Relaxed structures: Fm-3m Ag(110) on R-3m KDyS2(10-14)

3 cells of Ag(110) on 1 of KDyS2(10-14), with [001] along [1-210]; the film is strained by −0.4% and −1.6% in the plane and +1.3% along its normal. The learned potential PET-MAD placed the film on the substrate, for up to three pairs of terminations. DFT then relaxed up to 6 Å on each side of the interface, with the rest of the substrate held and the rest of the film rigid, and the same atoms of each slab alone.

The interface (Ag24Dy7K7S14), relaxed in r2SCAN+rVV10:
52
Lattice="4.0184 0 0 0 8.6279 0 0 0 44.8" pbc="T T F"
K 0.005 5.969 7.24
S 2.012 8.453 7.234
Dy 0 1.564 7.618
S 2.011 3.482 7.586
S 0.001 1.685 10.264
Dy 2.009 3.602 10.335
K 2.011 7.853 10.336
S 0 5.452 10.514
S 2.009 3.582 13.112
K 0 1.142 13.293
Dy 0 5.456 13.293
S 2.009 7.329 13.474
S 0 5.454 16.046
K 2.009 3.013 16.227
Dy 2.009 7.327 16.227
S 0 0.573 16.408
S 2.009 7.325 18.98
Dy 0 0.571 19.161
K 0 4.885 19.161
S 2.009 2.444 19.342
S 0.004 0.572 21.91
Dy 2.014 2.447 22.086
K 2.015 6.764 22.092
S 0.006 4.32 22.292
S 2.018 2.454 24.806
Dy 0.01 4.337 25.024
K 0.012 0.05 25.062
S 2.02 6.184 25.155
Ag 2.038 2.278 27.411
Ag 2.037 5.182 27.528
Ag 2.036 8.009 27.603
Ag 0.028 3.718 28.808
Ag 0.028 0.861 28.851
Ag 0.028 6.589 28.947
Ag 2.038 2.287 30.299
Ag 2.038 5.147 30.354
Ag 2.039 8.041 30.392
Ag 0.03 0.862 31.807
Ag 0.03 3.709 31.801
Ag 0.03 6.592 31.836
Ag 2.04 2.283 33.274
Ag 2.04 5.159 33.274
Ag 2.04 8.035 33.274
Ag 0.029 0.848 34.719
Ag 0.029 3.724 34.719
Ag 0.029 6.6 34.719
Ag 2.037 2.284 36.221
Ag 2.037 5.159 36.221
Ag 2.037 8.035 36.221
Ag 0.026 0.845 37.575
Ag 0.026 3.721 37.575
Ag 0.026 6.597 37.575

The strained slab of Fm-3m Ag(110) alone (Ag24), relaxed in r2SCAN+rVV10:
24
Lattice="4.0184 0 0 0 8.6279 0 0 0 24" pbc="T T F"
Ag 2.047 2.292 6.985
Ag 2.047 5.169 6.986
Ag 2.047 8.045 6.986
Ag 0.038 0.854 8.33
Ag 0.038 3.729 8.329
Ag 0.038 6.606 8.33
Ag 2.047 2.289 9.818
Ag 2.047 5.165 9.818
Ag 2.047 8.041 9.818
Ag 0.038 0.848 11.261
Ag 0.039 3.725 11.26
Ag 0.039 6.6 11.261
Ag 2.048 2.284 12.737
Ag 2.048 5.16 12.737
Ag 2.048 8.036 12.737
Ag 0.037 0.849 14.182
Ag 0.037 3.725 14.182
Ag 0.037 6.601 14.182
Ag 2.045 2.285 15.684
Ag 2.045 5.16 15.684
Ag 2.045 8.037 15.684
Ag 0.034 0.846 17.038
Ag 0.034 3.722 17.038
Ag 0.034 6.598 17.038
